Relaxed structures: P42/nmc Zn3P2(101) on R-3m KHoS2(0001)

1 cell of Zn3P2(101) on 8 of KHoS2(0001), with [010] along [1-210]; the film is strained by +0.1% and +0.0% in the plane and +0.1% along its normal. The learned potential PET-MAD placed the film on the substrate, for up to three pairs of terminations. DFT then relaxed up to 6 Å on each side of the interface, with the rest of the substrate held and the rest of the film rigid, and the same atoms of each slab alone.

The interface (24 Ho, 24 K, 64 P, 48 S and 96 Zn atoms), relaxed in r2SCAN+rVV10:
256
Lattice="-7.9991 0 0 0 -13.8549 0 0 0 60.48" pbc="T T F"
K -6.024 -10.406 6.637
K -0.025 -6.943 6.637
K -2.024 -3.479 6.637
K -4.024 -0.015 6.637
S -7.997 -11.543 8.522
S -4.006 -11.548 8.487
S -6.005 -8.084 8.487
S -1.997 -8.079 8.522
S -3.997 -4.615 8.522
S -0.006 -4.621 8.487
S -5.997 -1.152 8.522
S -2.006 -1.157 8.487
Ho -6.02 -12.711 10.018
Ho -1.986 -12.695 9.976
Ho -3.986 -9.231 9.976
Ho -0.021 -9.248 10.018
Ho -5.986 -5.767 9.976
Ho -2.02 -5.784 10.018
Ho -7.986 -2.304 9.976
Ho -4.02 -2.32 10.018
S -3.986 -13.845 11.497
S -5.986 -10.381 11.497
S -2.015 -10.399 11.498
S -7.985 -6.918 11.497
S -4.015 -6.935 11.498
S -6.014 -3.471 11.498
S -1.986 -3.454 11.497
S -0.015 -0.007 11.498
K -4 -11.546 13.632
K 0 -11.546 13.632
K -5.999 -8.082 13.632
K -2 -8.082 13.632
K -4 -4.618 13.632
K 0 -4.618 13.632
K -5.999 -1.155 13.632
K -2 -1.155 13.632
S -5.999 -12.7 15.793
S -2 -12.7 15.793
S -4 -9.237 15.793
S 0 -9.237 15.793
S -5.999 -5.773 15.793
S -2 -5.773 15.793
S -4 -2.309 15.793
S 0 -2.309 15.793
Ho -5.999 -10.391 17.268
Ho -2 -10.391 17.268
Ho -4 -6.927 17.268
Ho 0 -6.927 17.268
Ho -5.999 -3.464 17.268
Ho -2 -3.464 17.268
Ho -4 0 17.268
Ho 0 0 17.268
S -4 -11.546 18.743
S 0 -11.546 18.743
S -5.999 -8.082 18.743
S -2 -8.082 18.743
S -4 -4.618 18.743
S 0 -4.618 18.743
S -5.999 -1.155 18.743
S -2 -1.155 18.743
K -5.999 -12.7 20.904
K -2 -12.7 20.904
K -4 -9.237 20.904
K 0 -9.237 20.904
K -5.999 -5.773 20.904
K -2 -5.773 20.904
K -4 -2.309 20.904
K 0 -2.309 20.904
S -0.002 -13.838 23.031
S -7.995 -6.939 23.048
S -5.996 -3.468 23.018
S -1.999 -3.474 23.031
S -3.995 -13.842 23.058
S -5.953 -10.366 23.138
S -2.034 -10.383 23.09
S -4.006 -6.979 23.073
Ho -0.025 -11.567 24.544
Ho -1.982 -8.056 24.524
Ho -6.043 -8.021 24.541
Ho -7.979 -4.582 24.532
Ho -4.016 -4.633 24.523
Ho -6.028 -1.18 24.524
Ho -1.972 -1.163 24.527
Ho -3.972 -11.62 24.566
S -0.042 -9.22 25.947
S -4.01 -2.334 25.925
S -6.021 -12.712 25.969
S -1.981 -12.711 26.047
S -5.988 -5.761 25.973
S -2.001 -5.785 25.961
S -7.99 -2.303 25.986
S -3.901 -9.237 26.302
K -2.034 -3.482 27.83
K -4.081 -0.101 27.796
K -6.267 -10.424 27.874
K -7.968 -6.934 27.857
Zn -3.216 -9.182 28.454
Zn -1.942 -12.638 29.813
Zn -7.824 -2.256 30.049
P -3.782 -11.244 30.086
P -5.899 -8.044 30.183
Zn -5.863 -5.64 30.215
Zn -5.682 -12.606 30.285
P -7.87 -11.514 30.342
P -2.059 -8.083 30.261
P -7.884 -4.556 30.309
P -1.841 -1.076 30.277
Zn -1.907 -5.673 30.369
P -3.882 -4.543 30.42
Zn -3.892 -2.252 30.369
P -5.877 -1.052 30.402
Zn -7.894 -7.457 31.287
Zn -1.562 -10.118 31.369
Zn -6.364 -9.962 31.422
Zn -7.981 -13.568 31.473
Zn -4.014 -7.583 31.483
Zn -3.824 -11.601 32.505
Zn -7.892 -4.279 32.644
Zn -2.177 -1.253 32.665
Zn -3.901 -4.304 32.754
Zn -5.638 -1.244 32.758
P -3.877 -13.728 33.578
P -7.957 -6.918 33.585
P -5.838 -10.385 33.673
P -1.915 -10.371 33.701
P -3.943 -6.85 33.713
P -5.921 -3.422 33.705
P -1.868 -3.405 33.685
P -7.903 -0.002 33.721
Zn -7.878 -9.201 34.189
Zn -3.884 -9.141 34.283
Zn -5.984 -5.918 34.294
Zn -1.907 -5.906 34.308
Zn -6.15 -12.575 34.538
Zn -1.661 -12.581 34.543
Zn -7.906 -2.082 34.65
Zn -3.906 -0.165 35.935
Zn -2.148 -3.522 36.04
Zn -5.665 -3.523 36.051
Zn -5.87 -10.159 36.251
Zn -1.939 -10.156 36.253
Zn -7.904 -6.976 36.373
Zn -3.905 -6.859 36.459
P -1.958 -12.651 36.904
P -5.851 -12.647 36.901
P -7.903 -9.26 36.887
P -5.955 -5.726 36.903
P -1.853 -5.725 36.896
P -3.904 -2.251 36.945
P -3.906 -9.159 36.96
P -7.904 -2.225 36.963
Zn -7.905 -11.857 37.823
Zn -3.904 -11.735 37.907
Zn -7.906 -4.359 37.869
Zn -6.136 -0.952 37.861
Zn -1.677 -0.96 37.863
Zn -7.902 -8.986 39.213
Zn -3.906 -2.509 39.249
Zn -3.906 -8.863 39.296
Zn -5.68 -5.909 39.265
Zn -2.134 -5.909 39.252
P -7.905 -11.563 40.16
P -3.904 -11.459 40.233
P -5.957 -8.072 40.221
P -1.852 -8.071 40.214
P -7.904 -4.615 40.173
P -3.904 -4.642 40.156
P -5.85 -1.137 40.218
P -1.958 -1.143 40.222
Zn -3.903 -13.743 40.748
Zn -7.906 -0.009 40.66
Zn -5.94 -10.565 40.871
Zn -1.87 -10.56 40.864
Zn -6.15 -3.339 41.072
Zn -1.661 -3.345 41.077
Zn -7.906 -6.702 41.184
Zn -3.906 -4.784 42.469
Zn -5.665 -8.142 42.585
Zn -2.148 -8.141 42.574
Zn -5.87 -0.924 42.785
Zn -1.939 -0.921 42.787
Zn -7.904 -11.595 42.907
Zn -3.905 -11.478 42.993
P -5.955 -10.346 43.437
P -1.853 -10.345 43.43
P -5.851 -3.411 43.435
P -1.958 -3.416 43.438
P -7.903 -0.025 43.421
P -3.906 -13.778 43.494
P -3.904 -6.87 43.479
P -7.904 -6.845 43.498
Zn -7.906 -8.978 44.403
Zn -6.136 -5.571 44.395
Zn -1.677 -5.579 44.397
Zn -7.905 -2.621 44.357
Zn -3.904 -2.499 44.441
Zn -7.902 -13.605 45.747
Zn -3.906 -13.483 45.831
Zn -5.68 -10.528 45.799
Zn -2.134 -10.528 45.786
Zn -3.906 -7.128 45.783
P -1.852 -12.69 46.748
P -3.904 -9.261 46.69
P -7.904 -9.235 46.707
P -7.905 -2.327 46.694
P -5.957 -12.691 46.755
P -5.85 -5.756 46.752
P -1.958 -5.762 46.756
P -3.904 -2.223 46.767
Zn -7.906 -4.628 47.194
Zn -3.903 -4.508 47.282
Zn -5.94 -1.329 47.405
Zn -1.87 -1.324 47.398
Zn -6.15 -7.958 47.606
Zn -1.661 -7.965 47.611
Zn -7.906 -11.321 47.719
Zn -3.906 -9.403 49.003
Zn -5.665 -12.761 49.119
Zn -2.148 -12.76 49.108
Zn -5.87 -5.543 49.32
Zn -1.939 -5.54 49.322
Zn -7.905 -2.337 49.41
Zn -3.904 -2.244 49.441
P -7.904 -4.638 49.849
P -3.907 -11.489 49.936
P -7.909 -11.526 50.048
P -5.867 -8.036 49.951
P -1.947 -8.038 49.956
P -3.906 -4.529 50.024
P -5.953 -1.092 49.983
P -1.857 -1.09 49.979
Zn -6.155 -10.208 50.95
Zn -7.904 -7.224 50.924
Zn -1.656 -10.206 50.957
Zn -3.908 -7.121 50.978
Zn -7.905 -13.653 51.07
Zn -7.903 -4.208 52.103
Zn -3.894 -11.82 52.176
Zn -5.364 -1.479 52.235
Zn -2.455 -1.472 52.226
Zn -3.913 -4.111 52.336
P -1.974 -10.352 53.322
P -5.85 -10.347 53.315
P -7.906 -6.965 53.273
P -3.907 -6.822 53.312
P -7.904 -13.832 53.442
Zn -7.911 -9.279 53.442
P -5.999 -3.464 53.394
P -1.821 -3.461 53.378
P -3.907 -13.833 53.453
Zn -3.912 -9.104 53.522
Zn -5.948 -5.84 53.496
Zn -1.866 -5.837 53.49
Zn -5.983 -12.628 53.634
Zn -1.828 -12.633 53.648
Zn -7.912 -2.201 53.865

The strained slab of P42/nmc Zn3P2(101) alone (64 P and 96 Zn atoms), relaxed in r2SCAN+rVV10:
160
Lattice="-7.9991 0 0 0 -13.8549 0 0 0 38.4" pbc="T T F"
Zn -3.9 -9.284 7.157
Zn -5.831 -12.702 7.387
Zn -1.977 -12.703 7.384
Zn -5.86 -5.646 7.534
Zn -1.943 -5.647 7.537
Zn -7.902 -2.362 7.485
Zn -3.903 -2.216 7.543
P -7.904 -11.496 7.564
P -3.904 -11.508 7.602
P -5.816 -8.026 7.643
P -1.987 -8.027 7.645
P -7.901 -4.652 7.704
P -3.901 -4.521 7.718
P -5.953 -1.13 7.676
P -1.853 -1.13 7.673
Zn -7.9 -7.335 8.666
Zn -7.904 -13.525 8.829
Zn -6.443 -10.011 8.787
Zn -1.361 -10.01 8.792
Zn -3.902 -7.305 8.943
Zn -3.902 -11.688 9.974
Zn -7.899 -4.3 10.021
Zn -5.64 -1.272 10.037
Zn -2.167 -1.27 10.034
Zn -3.904 -4.247 10.06
P -3.904 -13.816 10.978
P -5.861 -10.389 11.039
P -1.945 -10.393 11.042
P -7.901 -6.953 10.985
P -5.929 -3.431 11.063
P -1.874 -3.43 11.056
P -7.902 -0.006 11.075
P -3.902 -6.818 11.186
Zn -7.903 -9.226 11.616
Zn -3.903 -9.132 11.596
Zn -5.964 -5.888 11.684
Zn -1.84 -5.888 11.678
Zn -6.148 -12.589 11.91
Zn -1.66 -12.595 11.915
Zn -7.904 -2.097 12.022
Zn -3.904 -0.179 13.306
Zn -5.663 -3.537 13.422
Zn -2.146 -3.536 13.412
Zn -5.869 -10.174 13.623
Zn -1.937 -10.171 13.625
Zn -7.902 -6.99 13.744
Zn -3.903 -6.873 13.83
P -5.849 -12.661 14.272
P -1.956 -12.666 14.276
P -7.902 -9.275 14.258
P -3.904 -9.173 14.331
P -5.954 -5.741 14.274
P -1.852 -5.74 14.268
P -3.902 -2.265 14.317
P -7.902 -2.24 14.335
Zn -7.903 -11.871 15.195
Zn -7.904 -4.373 15.24
Zn -6.135 -0.967 15.232
Zn -1.676 -0.974 15.235
Zn -3.902 -11.749 15.279
Zn -7.901 -9 16.584
Zn -5.678 -5.923 16.636
Zn -2.132 -5.923 16.624
Zn -3.905 -2.524 16.62
Zn -3.905 -8.878 16.668
P -7.903 -11.577 17.531
P -3.902 -4.656 17.527
P -7.902 -4.63 17.545
P -3.903 -11.473 17.605
P -5.956 -8.087 17.592
P -1.85 -8.085 17.585
P -5.849 -1.151 17.59
P -1.957 -1.157 17.593
Zn -7.904 -0.023 18.032
Zn -3.901 -13.758 18.119
Zn -5.938 -10.579 18.242
Zn -1.868 -10.574 18.236
Zn -6.148 -3.353 18.444
Zn -1.66 -3.36 18.449
Zn -7.904 -6.716 18.556
Zn -3.904 -4.798 19.84
Zn -2.146 -8.155 19.946
Zn -5.663 -8.156 19.957
Zn -5.869 -0.938 20.157
Zn -1.937 -0.935 20.159
Zn -7.902 -11.61 20.278
Zn -3.903 -11.492 20.364
P -5.954 -10.36 20.808
P -1.852 -10.359 20.802
P -5.849 -3.426 20.807
P -1.956 -3.43 20.81
P -7.902 -0.039 20.793
P -3.904 -13.793 20.866
P -7.902 -6.859 20.869
P -3.902 -6.885 20.851
Zn -7.903 -2.636 21.729
Zn -7.904 -8.993 21.775
Zn -6.135 -5.586 21.767
Zn -1.676 -5.593 21.769
Zn -3.902 -2.514 21.813
Zn -7.901 -13.62 23.119
Zn -3.905 -13.497 23.202
Zn -5.678 -10.542 23.171
Zn -2.132 -10.543 23.158
Zn -3.905 -7.143 23.155
P -5.956 -12.706 24.126
P -1.85 -12.705 24.12
P -3.902 -9.275 24.061
P -7.902 -9.249 24.079
P -5.849 -5.77 24.124
P -1.957 -5.777 24.128
P -7.903 -2.341 24.066
P -3.903 -2.238 24.139
Zn -7.904 -4.642 24.566
Zn -3.901 -4.522 24.654
Zn -5.938 -1.344 24.777
Zn -1.868 -1.339 24.77
Zn -6.148 -7.973 24.978
Zn -1.66 -7.979 24.983
Zn -7.904 -11.335 25.09
Zn -3.904 -9.418 26.374
Zn -5.663 -12.776 26.491
Zn -2.146 -12.775 26.48
Zn -5.869 -5.557 26.691
Zn -1.937 -5.555 26.693
Zn -7.903 -2.352 26.782
Zn -3.902 -2.259 26.813
P -7.902 -4.652 27.221
P -3.906 -11.503 27.308
P -5.865 -8.051 27.323
P -1.945 -8.053 27.327
P -7.908 -11.541 27.42
P -3.904 -4.543 27.395
P -5.952 -1.107 27.355
P -1.855 -1.104 27.351
Zn -6.153 -10.222 28.321
Zn -1.654 -10.221 28.329
Zn -7.902 -7.238 28.295
Zn -3.906 -7.136 28.35
Zn -7.903 -13.668 28.441
Zn -3.892 -11.835 29.548
Zn -7.902 -4.223 29.475
Zn -5.363 -1.493 29.606
Zn -2.453 -1.486 29.597
Zn -3.912 -4.126 29.708
P -7.904 -6.979 30.644
P -5.849 -10.362 30.686
P -1.972 -10.366 30.694
P -3.905 -6.836 30.684
P -1.819 -3.476 30.749
P -7.903 -13.847 30.813
P -3.905 -13.848 30.825
Zn -7.909 -9.294 30.814
P -5.997 -3.478 30.766
Zn -3.911 -9.118 30.893
Zn -5.946 -5.854 30.867
Zn -1.864 -5.851 30.862
Zn -5.981 -12.642 31.005
Zn -1.827 -12.648 31.02
Zn -7.911 -2.216 31.237

The interface (24 Ho, 24 K, 64 P, 48 S and 96 Zn atoms), relaxed in r2SCAN+rVV10:
256
Lattice="-7.9991 0 0 0 -13.8549 0 0 0 60.48" pbc="T T F"
K -6.024 -10.406 6.708
K -0.025 -6.943 6.708
K -2.024 -3.479 6.708
K -4.024 -0.015 6.708
S -7.997 -11.543 8.593
S -4.006 -11.548 8.558
S -6.005 -8.084 8.558
S -1.997 -8.079 8.593
S -3.997 -4.615 8.593
S -0.006 -4.621 8.558
S -5.997 -1.152 8.593
S -2.006 -1.157 8.558
Ho -1.986 -12.695 10.046
Ho -3.986 -9.231 10.046
Ho -5.986 -5.767 10.046
Ho -7.986 -2.304 10.046
Ho -6.02 -12.711 10.088
Ho -0.021 -9.248 10.088
Ho -2.02 -5.784 10.088
Ho -4.02 -2.32 10.088
S -3.986 -13.845 11.567
S -5.986 -10.381 11.567
S -2.015 -10.399 11.568
S -7.985 -6.918 11.567
S -4.015 -6.935 11.568
S -6.014 -3.471 11.568
S -1.986 -3.454 11.567
S -0.015 -0.007 11.568
K -4 -11.546 13.702
K 0 -11.546 13.702
K -5.999 -8.082 13.702
K -2 -8.082 13.702
K -4 -4.618 13.702
K 0 -4.618 13.702
K -5.999 -1.155 13.702
K -2 -1.155 13.702
S -5.999 -12.7 15.863
S -2 -12.7 15.863
S -4 -9.237 15.863
S 0 -9.237 15.863
S -5.999 -5.773 15.863
S -2 -5.773 15.863
S -4 -2.309 15.863
S 0 -2.309 15.863
Ho -5.999 -10.391 17.338
Ho -2 -10.391 17.338
Ho -4 -6.927 17.338
Ho 0 -6.927 17.338
Ho -5.999 -3.464 17.338
Ho -2 -3.464 17.338
Ho -4 0 17.338
Ho 0 0 17.338
S -4 -11.546 18.814
S 0 -11.546 18.814
S -5.999 -8.082 18.814
S -2 -8.082 18.814
S -4 -4.618 18.814
S 0 -4.618 18.814
S -5.999 -1.155 18.814
S -2 -1.155 18.814
K -5.999 -12.7 20.974
K -2 -12.7 20.974
K -4 -9.237 20.974
K 0 -9.237 20.974
K -5.999 -5.773 20.974
K -2 -5.773 20.974
K -4 -2.309 20.974
K 0 -2.309 20.974
S -2 -10.37 23.05
S -5.989 -10.37 23.076
S -0.004 -0.074 23.091
S -3.993 -0.031 23.082
S -7.967 -6.885 23.211
S -4.036 -6.896 23.153
S -6.049 -3.516 23.201
S -1.954 -3.476 23.222
Ho -0.013 -11.579 24.53
Ho -3.971 -11.524 24.562
Ho -5.974 -8.148 24.639
Ho -2.039 -8.115 24.596
Ho -4.006 -4.614 24.644
Ho -5.99 -1.144 24.578
Ho -2.029 -1.097 24.596
Ho -0.009 -4.651 24.724
S -5.999 -12.718 25.934
S -1.972 -12.682 25.961
S -0.016 -9.313 25.961
S -4.038 -2.273 25.991
S -3.991 -9.265 26.066
S -2.061 -5.777 26.062
S -5.974 -5.783 26.388
S -7.901 -2.298 26.354
K -3.944 -13.772 27.873
K -6.101 -10.569 27.92
K -0.316 -7.192 27.876
K -2.285 -3.413 27.958
Zn -7.281 -2.466 28.602
Zn -5.798 -5.667 28.794
P -7.75 -4.498 29.899
Zn -3.911 -9.129 29.991
P -5.912 -7.932 30.115
P -3.975 -11.501 30.234
P -4.012 -4.668 30.204
P -5.994 -1.176 30.241
Zn -7.927 -9.155 30.345
Zn -1.799 -5.701 30.25
P -2.06 -1.125 30.325
P -7.978 -11.53 30.433
P -1.935 -8.009 30.439
Zn -0.026 -0.065 30.421
Zn -4.023 -13.849 30.882
Zn -5.778 -3.351 31.219
Zn -2.402 -3.196 31.293
Zn -5.911 -11.133 31.384
Zn -2.038 -11.066 31.351
Zn -4.427 -6.526 31.459
Zn -7.896 -4.674 32.386
Zn -6.287 -8.116 32.611
Zn -1.968 -0.746 32.729
Zn -1.809 -8.06 32.806
Zn -6.115 -0.906 32.773
Zn -7.99 -11.566 33.083
Zn -3.991 -11.556 33.214
P -4.057 -0.024 33.547
P -5.997 -10.256 33.612
P -2 -10.289 33.647
P -7.96 -6.753 33.55
P -1.934 -3.462 33.572
P -6.041 -3.417 33.597
P -0.024 -13.817 33.69
P -4.007 -6.86 33.677
Zn -5.776 -5.574 34.547
Zn -2.235 -5.566 34.545
Zn -4.004 -2.616 34.507
Zn -4.005 -8.973 34.553
Zn -0.003 -2.495 34.591
Zn -4.002 -13.6 35.897
Zn -6.232 -10.524 35.936
Zn -1.779 -10.523 35.949
Zn -0.005 -7.124 35.933
Zn -0.006 -13.478 35.98
P -0.003 -9.256 36.839
P -4.004 -2.322 36.844
P -5.95 -12.685 36.898
P -2.056 -12.687 36.904
P -4.003 -9.23 36.857
P -6.057 -5.757 36.906
P -1.95 -5.751 36.902
P -0.004 -2.218 36.917
Zn -4.005 -4.623 37.344
Zn -0.002 -4.503 37.432
Zn -5.968 -1.319 37.548
Zn -2.039 -1.325 37.555
Zn -5.76 -7.96 37.761
Zn -2.249 -7.954 37.756
Zn -4.005 -11.316 37.868
Zn -0.005 -9.399 39.153
Zn -6.246 -12.755 39.258
Zn -1.764 -12.756 39.269
Zn -6.037 -5.535 39.471
Zn -1.97 -5.538 39.469
Zn -4.003 -2.355 39.591
Zn -0.004 -2.237 39.676
P -6.056 -8.03 40.122
P -1.95 -8.026 40.119
P -4.003 -4.639 40.105
P -5.952 -1.104 40.114
P -2.054 -1.105 40.121
P -4.003 -11.459 40.181
P -0.003 -11.485 40.163
P -0.005 -4.538 40.178
Zn -4.004 -7.236 41.041
Zn -4.005 -13.593 41.087
Zn -5.776 -10.194 41.081
Zn -2.235 -10.186 41.079
Zn -0.003 -7.114 41.125
Zn -4.002 -4.365 42.431
Zn -0.005 -11.743 42.467
Zn -0.006 -4.242 42.514
Zn -6.232 -1.288 42.47
Zn -1.779 -1.288 42.483
P -4.003 -13.849 43.391
P -6.057 -10.377 43.44
P -1.95 -10.37 43.436
P -4.004 -6.941 43.378
P -2.056 -3.451 43.438
P -5.95 -3.45 43.432
P -0.003 -0.021 43.374
P -0.004 -6.838 43.451
Zn -4.005 -9.242 43.878
Zn -0.002 -9.122 43.966
Zn -5.968 -5.939 44.082
Zn -2.039 -5.944 44.089
Zn -5.76 -12.579 44.295
Zn -2.249 -12.573 44.29
Zn -4.005 -2.081 44.402
Zn -0.005 -0.163 45.687
Zn -6.246 -3.52 45.792
Zn -1.764 -3.521 45.803
Zn -6.037 -10.155 46.006
Zn -1.97 -10.157 46.003
Zn -4.003 -6.974 46.125
Zn -0.004 -6.857 46.211
P -4.003 -9.259 46.639
P -5.952 -5.724 46.648
P -6.056 -12.65 46.656
P -1.95 -12.645 46.653
P -0.005 -9.157 46.712
P -2.054 -5.724 46.655
P -4.003 -2.224 46.716
P -0.003 -2.249 46.697
Zn -4.004 -11.855 47.575
Zn -4.005 -4.357 47.621
Zn -5.776 -0.958 47.615
Zn -2.235 -0.95 47.613
Zn -0.003 -11.733 47.659
Zn -4.002 -8.984 48.965
Zn -0.006 -8.862 49.048
Zn -6.232 -5.907 49.004
Zn -1.779 -5.907 49.017
Zn -0.005 -2.507 49.001
P -4.004 -11.527 49.906
P -0.006 -11.436 49.943
P -0.007 -4.625 49.85
P -6.053 -1.183 49.946
P -1.966 -1.182 49.942
P -5.954 -8.042 49.951
P -2.054 -8.042 49.956
P -4.011 -4.666 49.978
Zn -4.008 -13.84 50.347
Zn -0.011 -13.699 50.493
Zn -6 -10.688 50.776
Zn -2.011 -10.688 50.782
Zn -5.755 -3.355 50.875
Zn -2.253 -3.358 50.866
Zn -4.004 -6.778 51.042
Zn -7.991 -4.931 52.089
Zn -6.516 -8.253 52.209
Zn -1.494 -8.258 52.217
Zn -5.999 -0.381 52.216
Zn -2.011 -0.384 52.216
Zn -4.015 -11.635 52.667
P -0.005 -13.762 53.242
P -5.99 -10.33 53.207
P -2.033 -10.333 53.212
P -6.075 -3.431 53.282
P -1.944 -3.425 53.273
P -4.004 -0.03 53.284
P -4.006 -6.918 53.446
Zn -4.01 -2.394 53.445
P -0.005 -6.847 53.469
Zn -0.011 -11.449 53.58
Zn -2.1 -5.691 53.642
Zn -0.01 -2.2 53.635
Zn -5.91 -5.695 53.659
Zn -4.011 -9.172 53.783

The strained slab of P42/nmc Zn3P2(101) alone (64 P and 96 Zn atoms), relaxed in r2SCAN+rVV10:
160
Lattice="-7.9991 0 0 0 -13.8549 0 0 0 38.4" pbc="T T F"
Zn -0.007 -2.354 7.2
Zn -4.007 -9.264 7.347
Zn -6.084 -5.798 7.326
Zn -1.93 -5.798 7.328
Zn -4.006 -0.036 7.412
Zn -0.008 -9.121 7.514
P -4.007 -4.626 7.488
P -0.007 -4.599 7.536
P -4.002 -11.578 7.689
P -0.005 -11.476 7.682
P -5.958 -8.065 7.682
P -2.056 -8.065 7.684
P -6.022 -1.164 7.745
P -1.99 -1.163 7.743
Zn -0.007 -13.733 8.234
Zn -5.997 -11.159 8.744
Zn -2.01 -11.155 8.749
Zn -5.49 -3.228 8.766
Zn -2.523 -3.226 8.763
Zn -4.008 -6.562 8.861
Zn -0.007 -4.729 9.94
Zn -6.259 -8.14 10.09
Zn -1.756 -8.143 10.093
Zn -6.018 -0.759 10.172
Zn -1.993 -0.761 10.171
Zn -4.005 -11.629 10.49
Zn -0.006 -11.506 10.616
P -5.971 -10.307 11.027
P -2.039 -10.309 11.034
P -0.008 -6.836 10.998
P -6.052 -3.456 11.022
P -1.962 -3.451 11.019
P -4.005 -0.042 11.028
P -0.006 -13.812 11.075
P -4.006 -6.873 11.107
Zn -4.007 -2.633 11.928
Zn -4.009 -8.99 11.974
Zn -5.779 -5.591 11.968
Zn -2.239 -5.584 11.966
Zn -0.007 -2.512 12.012
Zn -4.005 -13.617 13.318
Zn -0.009 -13.495 13.401
Zn -6.235 -10.541 13.357
Zn -1.783 -10.54 13.37
Zn -0.009 -7.141 13.354
P -5.954 -12.702 14.319
P -2.06 -12.704 14.325
P -0.006 -9.273 14.261
P -4.007 -9.247 14.278
P -6.06 -5.774 14.327
P -1.953 -5.768 14.323
P -4.007 -2.339 14.265
P -0.007 -2.235 14.338
Zn -4.008 -4.64 14.765
Zn -0.006 -4.52 14.853
Zn -5.971 -1.337 14.969
Zn -2.043 -1.342 14.976
Zn -5.763 -7.977 15.182
Zn -2.253 -7.971 15.177
Zn -4.008 -11.333 15.289
Zn -0.009 -9.416 16.574
Zn -6.25 -12.773 16.679
Zn -1.768 -12.774 16.69
Zn -6.041 -5.552 16.892
Zn -1.973 -5.555 16.89
Zn -4.006 -2.372 17.012
Zn -0.008 -2.255 17.098
P -6.06 -8.047 17.543
P -1.954 -8.043 17.54
P -4.006 -4.656 17.526
P -5.955 -1.121 17.535
P -2.058 -1.122 17.542
P -4.006 -11.476 17.603
P -0.006 -11.502 17.584
P -0.008 -4.555 17.599
Zn -4.009 -13.61 18.508
Zn -5.779 -10.211 18.502
Zn -2.239 -10.203 18.5
Zn -4.007 -7.253 18.462
Zn -0.007 -7.131 18.546
Zn -0.009 -11.76 19.888
Zn -4.005 -4.382 19.852
Zn -0.009 -4.259 19.936
Zn -6.235 -1.305 19.891
Zn -1.783 -1.305 19.904
P -4.007 -6.959 20.799
P -4.007 -0.011 20.812
P -0.006 -0.038 20.795
P -6.06 -10.394 20.861
P -1.953 -10.387 20.857
P -0.007 -6.855 20.872
P -5.954 -3.467 20.853
P -2.06 -3.468 20.86
Zn -4.008 -9.26 21.299
Zn -0.006 -9.139 21.387
Zn -5.971 -5.956 21.503
Zn -2.043 -5.961 21.51
Zn -5.763 -12.596 21.716
Zn -2.253 -12.59 21.712
Zn -4.008 -2.098 21.824
Zn -0.009 -0.18 23.108
Zn -6.25 -3.537 23.213
Zn -1.768 -3.538 23.224
Zn -6.041 -10.172 23.427
Zn -1.973 -10.175 23.424
Zn -4.006 -6.991 23.546
Zn -0.008 -6.874 23.632
P -6.06 -12.667 24.078
P -1.954 -12.662 24.074
P -4.006 -9.276 24.06
P -0.008 -9.174 24.133
P -5.955 -5.741 24.069
P -2.058 -5.742 24.076
P -0.006 -2.266 24.119
P -4.006 -2.241 24.137
Zn -4.007 -11.872 24.996
Zn -4.009 -4.374 25.042
Zn -5.779 -0.975 25.036
Zn -2.239 -0.968 25.034
Zn -0.007 -11.75 25.08
Zn -4.005 -9.001 26.386
Zn -6.235 -5.924 26.426
Zn -1.783 -5.924 26.438
Zn -0.009 -2.525 26.422
Zn -0.009 -8.879 26.47
P -4.007 -11.544 27.327
P -0.01 -4.642 27.271
P -0.009 -11.453 27.364
P -5.958 -8.059 27.372
P -2.057 -8.059 27.378
P -4.014 -4.683 27.399
P -6.057 -1.2 27.367
P -1.97 -1.199 27.364
Zn -4.011 -0.002 27.768
Zn -0.015 -13.716 27.914
Zn -6.003 -10.705 28.197
Zn -2.014 -10.706 28.203
Zn -5.758 -3.372 28.296
Zn -2.257 -3.375 28.287
Zn -4.008 -6.795 28.463
Zn -7.995 -4.948 29.51
Zn -6.52 -8.27 29.63
Zn -1.497 -8.275 29.638
Zn -6.003 -0.398 29.637
Zn -2.014 -0.401 29.638
Zn -4.018 -11.652 30.088
P -5.994 -10.347 30.628
P -2.036 -10.35 30.633
P -0.009 -13.78 30.663
P -6.079 -3.448 30.703
P -1.948 -3.442 30.694
P -4.008 -0.047 30.705
P -4.009 -6.935 30.867
P -0.009 -6.864 30.89
Zn -4.013 -2.411 30.867
Zn -0.015 -11.466 31.002
Zn -5.913 -5.712 31.08
Zn -2.103 -5.708 31.063
Zn -0.013 -2.218 31.057
Zn -4.015 -9.189 31.204
